Relaxed surfaces of PrCu2Ge2 (I4/mmm)

Miller indices refer to the conventional cell with roughly a = 4.2 Å, c = 10.2 Å. A slab's termination, or an adsorbate's site, needn't be the most stable one. Unless it was free, the lattice is the bulk crystal's, which may come from another functional.

A (112) slab (6 Cu, 6 Ge and 3 Pr atoms), relaxed in r2SCAN:
15
Lattice="5.8921 0 0 0 5.8772 0 0 0 21.926" pbc="T T F"
Ge 0 3.273 7.625
Pr 2.946 4.344 8.472
Cu 1.322 1.504 8.605
Cu 4.57 1.504 8.605
Ge 0 5.388 8.935
Ge 2.946 1.776 10.328
Pr 0 2.924 10.963
Cu 1.378 5.862 10.963
Cu 4.514 5.862 10.963
Ge 2.946 4.071 11.598
Ge 0 0.459 12.991
Cu 1.322 4.343 13.321
Cu 4.57 4.343 13.321
Pr 2.946 1.503 13.454
Ge 0 2.574 14.301

A (112) slab with CO2H added as an adsorbate (1 C, 6 Cu, 6 Ge, 1 H, 2 O and 3 Pr atoms), relaxed in r2SCAN with the first 9 atoms held:
19
Lattice="0 5.8772 0 -5.8921 0 0 0 0 21.926" pbc="T T F"
Ge 0 3.273 6.375
Pr -2.946 4.344 7.222
Cu -4.57 1.504 7.355
Cu -1.322 1.504 7.355
Ge 0 5.388 7.685
Ge -2.946 1.776 9.078
Pr 0 2.924 9.713
Cu -4.514 5.862 9.713
Cu -1.378 5.862 9.713
Ge -2.908 4.041 10.271
Ge -5.888 0.481 11.659
Cu -4.602 4.373 11.928
Cu -1.436 4.409 12.207
Pr -2.915 1.54 12.487
Ge -5.832 2.572 12.936
C -2.507 4.715 13.809
O -2.94 5.755 14.337
O -2.815 3.549 14.477
H -3.432 3.76 15.202

A (112) slab with CO2H added as an adsorbate (1 C, 6 Cu, 6 Ge, 1 H, 2 O and 3 Pr atoms), relaxed in r2SCAN with the first 9 atoms held:
19
Lattice="0 5.8772 0 -5.8921 0 0 0 0 21.926" pbc="T T F"
Ge 0 3.273 6.375
Pr -2.946 4.344 7.222
Cu -4.57 1.504 7.355
Cu -1.322 1.504 7.355
Ge 0 5.388 7.685
Ge -2.946 1.776 9.078
Pr 0 2.924 9.713
Cu -4.514 5.862 9.713
Cu -1.378 5.862 9.713
Ge -2.899 4.055 10.282
Ge -5.886 0.408 11.671
Cu -4.527 4.32 12.003
Cu -1.547 4.38 12.309
Pr -2.936 1.437 12.352
Ge -5.846 2.539 12.909
C -2.204 4.995 14.074
O -2.856 0.151 14.342
H -1.334 3.524 14.862
O -1.895 4.267 15.147

A (112) slab with CO2H added as an adsorbate (1 C, 6 Cu, 6 Ge, 1 H, 2 O and 3 Pr atoms), relaxed in r2SCAN with the first 9 atoms held:
19
Lattice="0 5.8772 0 -5.8921 0 0 0 0 21.926" pbc="T T F"
Ge 0 3.273 6.375
Pr -2.946 4.344 7.222
Cu -4.57 1.504 7.355
Cu -1.322 1.504 7.355
Ge 0 5.388 7.685
Ge -2.946 1.776 9.078
Pr 0 2.924 9.713
Cu -4.514 5.862 9.713
Cu -1.378 5.862 9.713
Ge -2.911 4.037 10.259
Ge -5.889 0.489 11.669
Cu -4.593 4.394 11.925
Cu -1.446 4.442 12.189
Pr -2.908 1.627 12.521
Ge -5.836 2.591 12.917
C -2.522 4.467 13.811
O -2.915 3.454 14.396
O -2.845 5.674 14.438
H -3.374 5.483 15.235

A (112) slab with CO2H added as an adsorbate (1 C, 6 Cu, 6 Ge, 1 H, 2 O and 3 Pr atoms), relaxed in r2SCAN with the first 9 atoms held:
19
Lattice="0 5.8772 0 -5.8921 0 0 0 0 21.926" pbc="T T F"
Ge 0 3.273 6.375
Pr -2.946 4.344 7.222
Cu -4.57 1.504 7.355
Cu -1.322 1.504 7.355
Ge 0 5.388 7.685
Ge -2.946 1.776 9.078
Pr 0 2.924 9.713
Cu -4.514 5.862 9.713
Cu -1.378 5.862 9.713
Ge -2.933 4.035 10.278
Ge -5.865 0.521 11.643
Cu -4.632 4.372 11.941
Cu -1.328 4.392 12.057
Pr -2.913 1.551 12.544
Ge -5.85 2.572 12.98
O -2.626 5.228 13.696
O -2.893 3.136 14.45
C -2.869 4.365 14.611
H -3.07 4.766 15.615

A (112) slab with CO2H added as an adsorbate (1 C, 6 Cu, 6 Ge, 1 H, 2 O and 3 Pr atoms), relaxed in r2SCAN with the first 9 atoms held:
19
Lattice="0 5.8772 0 -5.8921 0 0 0 0 21.926" pbc="T T F"
Ge 0 3.273 6.375
Pr -2.946 4.344 7.222
Cu -4.57 1.504 7.355
Cu -1.322 1.504 7.355
Ge 0 5.388 7.685
Ge -2.946 1.776 9.078
Pr 0 2.924 9.713
Cu -4.514 5.862 9.713
Cu -1.378 5.862 9.713
Ge -2.946 4.033 10.269
Ge 0 0.517 11.643
Cu -4.594 4.378 11.995
Cu -1.298 4.378 11.995
Pr -2.946 1.545 12.548
Ge 0 2.569 12.98
O -2.946 5.202 13.669
O -2.946 3.111 14.463
C -2.946 4.341 14.616
H -2.946 4.74 15.64
